Relaxed structures: Fe3Ga2

The outermost plane of Fe on both faces of a (10-11) film of Fe3Ga2 was replaced by Cu, Mo or Ru. The film has 20 atoms in its cell. They relaxed, at the in-plane lattice that an earlier step gave it.

A (10-11) film of Fe3Ga2, about 8 Å thick, spin-polarized, relaxed in PBEsol:
20
Lattice="6.7698 -0.0001 0 -1.8033 4.6005 0 0 0 20.4831" pbc="T T F"
Ga 3.022 3.838 6.562
Fe 3.814 1.495 6.773
Ga -0.642 2.402 7.575
Fe 1.779 2.066 7.758
Fe 0.905 4.294 7.758
Fe 4.873 0.573 8.669
Fe 3.964 2.891 8.669
Ga 0.542 0.212 8.792
Fe 2.719 1.066 9.738
Ga 1.677 3.311 9.859
Ga 5.092 1.996 10.624
Fe 4.051 4.242 10.745
Ga 1.262 0.495 11.692
Fe 3.7 0.134 11.814
Fe 2.805 2.416 11.814
Fe 5.864 1.014 12.725
Fe 4.991 3.241 12.725
Ga 0.642 2.905 12.908
Fe 2.956 3.812 13.71
Ga 3.748 1.469 13.921

A (10-11) film of Fe3Ga2, about 8 Å thick, spin-polarized, relaxed in r2SCAN (doubtful):
20
Lattice="6.7698 -0.0001 0 -1.8033 4.6005 0 0 0 20.4831" pbc="T T F"
Ga 2.977 3.821 6.174
Fe 4.148 1.626 6.39
Ga -0.471 2.469 7.446
Fe 1.955 2.085 7.727
Fe 1.048 4.4 7.727
Fe 4.928 0.606 8.426
Fe 4.027 2.904 8.426
Ga 0.624 0.245 8.819
Fe 2.801 1.098 9.881
Ga 1.672 3.309 9.906
Ga 5.097 1.998 10.577
Fe 3.969 4.209 10.602
Ga 1.179 0.462 11.664
Fe 3.645 0.101 12.057
Fe 2.743 2.403 12.057
Fe 5.721 0.908 12.757
Fe 4.814 3.222 12.757
Ga 0.471 2.838 13.038
Fe 2.621 3.681 14.093
Ga 3.792 1.487 14.309

A (10-11) film of Fe3Ga2, about 8 Å thick, with Cu for the outermost Fe, spin-polarized, relaxed in PBEsol:
20
Lattice="6.7698 -0.0001 0 -1.8033 4.6005 0 0 0 20.3616" pbc="T T F"
Ga 3.028 3.841 6.416
Cu 3.973 1.557 6.486
Ga -0.557 2.436 7.592
Fe 1.884 2.073 7.722
Fe 0.987 4.36 7.722
Fe 4.892 0.566 8.523
Fe 3.974 2.909 8.523
Ga 0.585 0.229 8.747
Fe 2.752 1.079 9.722
Ga 1.728 3.331 9.838
Ga 5.041 1.976 10.523
Fe 4.018 4.229 10.64
Ga 1.218 0.478 11.615
Fe 3.681 0.141 11.839
Fe 2.796 2.398 11.839
Fe 5.782 0.947 12.64
Fe 4.886 3.234 12.64
Ga 0.556 2.872 12.77
Ga 3.741 1.466 13.946
Cu 2.797 3.75 13.876

A (10-11) film of Fe3Ga2, about 8 Å thick, with Cu for the outermost Fe, spin-polarized, relaxed in r2SCAN (doubtful):
20
Lattice="6.7698 -0.0001 0 -1.8033 4.6005 0 0 0 20.3616" pbc="T T F"
Ga 3.044 3.847 6.212
Cu 4.067 1.594 6.334
Ga -0.475 2.468 7.452
Fe 1.954 2.088 7.638
Fe 1.049 4.397 7.638
Fe 4.959 0.597 8.417
Fe 4.044 2.932 8.417
Ga 0.635 0.249 8.74
Fe 2.777 1.088 9.781
Ga 1.708 3.323 9.811
Ga 5.062 1.984 10.551
Fe 3.993 4.219 10.581
Ga 1.168 0.458 11.621
Fe 3.614 0.11 11.944
Fe 2.726 2.375 11.944
Fe 5.72 0.91 12.723
Fe 4.815 3.219 12.723
Ga 0.475 2.84 12.91
Cu 2.703 3.713 14.027
Ga 3.725 1.46 14.149

A (10-11) film of Fe3Ga2, about 8 Å thick, with Mo for the outermost Fe, spin-polarized, relaxed in PBEsol:
20
Lattice="6.7698 -0.0001 0 -1.8033 4.6005 0 0 0 20.3616" pbc="T T F"
Ga 3.06 3.853 6.34
Mo 3.616 1.417 6.639
Ga -0.661 2.395 7.602
Fe 1.753 2.085 7.726
Fe 0.9 4.262 7.726
Fe 4.846 0.531 8.554
Fe 3.916 2.904 8.554
Ga 0.534 0.209 8.742
Fe 2.734 1.072 9.656
Ga 1.702 3.321 9.852
Ga 5.068 1.987 10.509
Fe 4.036 4.236 10.705
Ga 1.269 0.498 11.62
Fe 3.727 0.176 11.808
Fe 2.854 2.403 11.808
Fe 5.87 1.045 12.636
Fe 5.017 3.222 12.636
Ga 0.661 2.913 12.759
Mo 3.154 3.89 13.723
Ga 3.71 1.454 14.022

A (10-11) film of Fe3Ga2, about 8 Å thick, with Mo for the outermost Fe, spin-polarized, relaxed in r2SCAN (doubtful):
20
Lattice="6.7698 -0.0001 0 -1.8033 4.6005 0 0 0 20.3616" pbc="T T F"
Ga 3.449 4.006 6.091
Mo 4.001 1.568 6.248
Ga -0.496 2.459 7.126
Fe 1.932 2.133 7.622
Fe 1.064 4.349 7.622
Fe 4.936 0.612 8.403
Fe 4.037 2.905 8.403
Ga 0.622 0.244 8.762
Fe 2.789 1.093 9.757
Ga 1.675 3.31 9.826
Ga 5.095 1.997 10.536
Fe 3.98 4.214 10.604
Ga 1.182 0.463 11.6
Fe 3.637 0.094 11.959
Fe 2.733 2.402 11.959
Fe 5.706 0.958 12.74
Fe 4.837 3.174 12.74
Ga 0.496 2.848 13.235
Mo 2.769 3.739 14.113
Ga 3.321 1.302 14.27

A (10-11) film of Fe3Ga2, about 8 Å thick, with Ru for the outermost Fe, spin-polarized, relaxed in PBEsol:
20
Lattice="6.7698 -0.0001 0 -1.8033 4.6005 0 0 0 20.3616" pbc="T T F"
Ga 3.112 3.874 6.332
Ru 3.909 1.532 6.526
Ga -0.625 2.409 7.417
Fe 1.828 2.092 7.681
Fe 0.96 4.308 7.681
Fe 4.877 0.564 8.599
Fe 3.961 2.901 8.599
Ga 0.566 0.222 8.716
Fe 2.699 1.058 9.705
Ga 1.667 3.307 9.81
Ga 5.102 2 10.552
Fe 4.071 4.249 10.657
Ga 1.237 0.485 11.645
Fe 3.696 0.143 11.763
Fe 2.808 2.407 11.763
Fe 5.81 0.999 12.68
Fe 4.941 3.215 12.68
Ga 0.625 2.899 12.945
Ru 2.861 3.775 13.835
Ga 3.657 1.434 14.029

A (10-11) film of Fe3Ga2, about 8 Å thick, with Ru for the outermost Fe, spin-polarized, relaxed in r2SCAN (doubtful):
20
Lattice="6.7698 -0.0001 0 -1.8033 4.6005 0 0 0 20.3616" pbc="T T F"
Ga 3.164 3.894 6.072
Ru 4.129 1.618 6.282
Ga -0.488 2.463 7.186
Fe 1.95 2.133 7.629
Fe 1.077 4.361 7.629
Fe 4.947 0.605 8.406
Fe 4.04 2.917 8.406
Ga 0.643 0.252 8.788
Fe 2.801 1.098 9.777
Ga 1.661 3.305 9.83
Ga 5.109 2.003 10.532
Fe 3.968 4.209 10.585
Ga 1.161 0.455 11.573
Fe 3.626 0.102 11.956
Fe 2.729 2.39 11.956
Fe 5.693 0.946 12.732
Fe 4.819 3.174 12.732
Ga 0.487 2.845 13.175
Ru 2.641 3.689 14.08
Ga 3.605 1.413 14.289
